Relaxed surfaces of Tl4Sb4TeS7 (R3m)

Miller indices refer to the conventional cell with roughly a = 8.0 Å, c = 21.9 Å. A slab's termination, or an adsorbate's site, needn't be the most stable one. Unless it was free, the lattice is the bulk crystal's, which may come from another functional.

A (01-12) slab (14 S, 8 Sb, 2 Te and 8 Tl atoms), relaxed in r2SCAN+rVV10 with the first 16 atoms held:
32
Lattice="8.1612 0 0 0 8.9336 0 0 0 23.7322" pbc="T T F"
Sb 0 0.326 10.024
S 2.201 2.641 9.965
S 5.96 2.641 9.965
Sb 4.081 0.898 10.198
Tl 4.081 5.217 10.288
S 1.893 7.601 10.282
S 6.268 7.601 10.282
Tl 0 5.228 10.527
S 0 0.629 13.205
Te 4.081 1.154 13.311
Tl 1.869 3.52 13.278
Tl 6.292 3.52 13.278
Sb 1.907 7.846 13.397
Sb 6.254 7.846 13.397
S 4.081 5.603 13.5
S 0 5.994 13.543
S 4.081 4.432 7.315
Tl 2.136 7.344 7.279
Tl 6.025 7.344 7.279
Te 0 4.803 7.398
Sb 2.18 2.732 7.472
Sb 5.981 2.732 7.472
S 0 0.482 7.561
S 4.081 0.74 7.614
S 1.89 7.827 15.933
S 6.271 7.827 15.933
Sb 4.081 5.395 15.983
S 2.154 3.822 16.145
S 6.007 3.822 16.145
Sb 0 6.104 16.062
Tl 0 1.399 16.166
Tl 4.081 1.543 16.573

A (01-15) slab (21 S, 12 Sb, 3 Te and 12 Tl atoms), relaxed in r2SCAN+rVV10 with the first 20 atoms held:
48
Lattice="8.1612 0 0 4.0806 14.0132 0 0 0 27.738" pbc="T T F"
S 1.879 5.889 11.486
S 6.282 5.889 11.486
S 4.081 12.993 12.122
S 8.161 13.327 12.328
Tl 8.161 8.079 12.882
Sb 2.174 1.05 12.99
Sb 5.988 1.05 12.99
Tl 4.081 7.986 13.103
S 4.081 2.684 13.552
Te 8.161 3.112 13.873
S 5.974 10.236 13.898
S 10.348 10.236 13.898
Sb 4.081 11.845 14.376
Sb 8.161 12.287 14.779
Tl 2.212 5.265 14.856
Tl 5.95 5.265 14.856
S 6.282 13.961 15.315
S 10.04 13.961 15.315
S 8.161 7.051 15.95
S 4.081 7.386 16.156
Tl 2.045 3.233 7.408
Tl 6.116 3.233 7.408
S 8.161 5.043 8.42
S 4.081 5.023 8.461
Sb 6.245 7.046 9.282
Sb 10.077 7.046 9.282
Tl 4.081 0.112 9.451
S 8.161 8.646 9.824
Te 4.081 8.958 9.954
S 2.206 2.237 10.144
S 5.955 2.237 10.144
Sb 4.081 3.869 10.71
Sb 8.161 4.144 10.863
Tl 6.211 11.234 11.128
Tl 10.111 11.234 11.128
Tl 4.081 2.074 16.653
Sb 6.084 9.276 16.831
Sb 10.239 9.276 16.831
Tl 8.161 2.015 17.023
S 4.081 10.849 17.291
S 1.915 4.282 17.548
S 6.246 4.282 17.548
Te 8.161 11.295 17.712
Sb 8.161 5.766 18.074
Sb 4.081 6.551 18.466
S 5.974 8.142 19.097
S 10.349 8.142 19.097
Tl 4.081 10.202 20.147

A (12-32) slab (28 S, 16 Sb, 4 Te and 16 Tl atoms), relaxed in r2SCAN+rVV10 with the first 32 atoms held:
64
Lattice="12.1002 0 0 4.4133 13.912 0 0 0 26.4311" pbc="T T F"
S 5.04 10.964 10.973
Sb 7.594 11.256 11.092
S 10.716 11.391 11.12
Tl 5.257 4.23 11.21
Te 8.496 4.278 11.225
Sb 11.617 4.399 11.262
S 2.171 4.605 11.325
Tl 13.745 11.314 11.429
Tl 2.736 1.741 12.402
S 14.17 8.031 12.377
Sb 5.264 8.115 12.402
S 7.765 8.478 12.514
Tl 11.001 8.486 12.516
S 6.131 1.195 12.582
Sb 8.685 1.504 12.647
S 11.807 1.631 12.701
S 11.636 5.528 13.574
Sb 2.089 5.82 13.693
S 5.211 5.956 13.72
Tl 4.166 12.707 13.811
Te 7.405 12.755 13.826
Sb 10.526 12.876 13.863
S 13.18 13.082 13.926
Tl 8.241 5.879 14.03
S 8.666 2.596 14.977
Sb 11.859 2.68 15.003
Tl 13.745 10.218 15.002
S 2.261 3.043 15.114
Tl 5.496 3.051 15.117
S 5.04 9.672 15.183
Sb 7.594 9.981 15.248
S 10.716 10.108 15.301
Tl 13.639 12.758 7.261
S 4.963 12.115 7.484
Sb 7.469 12.399 7.629
S 10.773 12.424 7.563
Tl 10.781 9.704 8.572
Te 14.069 9.767 8.622
S 7.787 10.185 8.571
Sb 4.83 9.895 8.709
Tl 8.139 7.159 9.836
Sb 10.868 13.493 9.751
S 7.549 13.501 9.85
S 11.609 6.628 10.037
Tl 16.447 13.849 9.956
S 13.326 13.856 10.023
Sb 14.129 6.96 10.125
S 5.163 7.116 10.148
S 6.099 0.099 16.115
Sb 8.651 0.353 16.158
S 11.761 0.468 16.191
Te 14.045 7.291 16.444
Tl 10.746 7.28 16.469
Sb 4.821 7.539 16.5
Tl 2.596 0.605 16.68
S 7.762 7.684 16.787
S 7.542 11.166 17.513
Sb 10.862 11.072 17.61
Tl 4.328 11.549 17.634
S 13.328 11.465 17.606
S 4.929 8.687 18.734
Sb 7.451 9.028 18.774
S 10.72 8.96 18.821
Tl 13.611 9.002 19.234
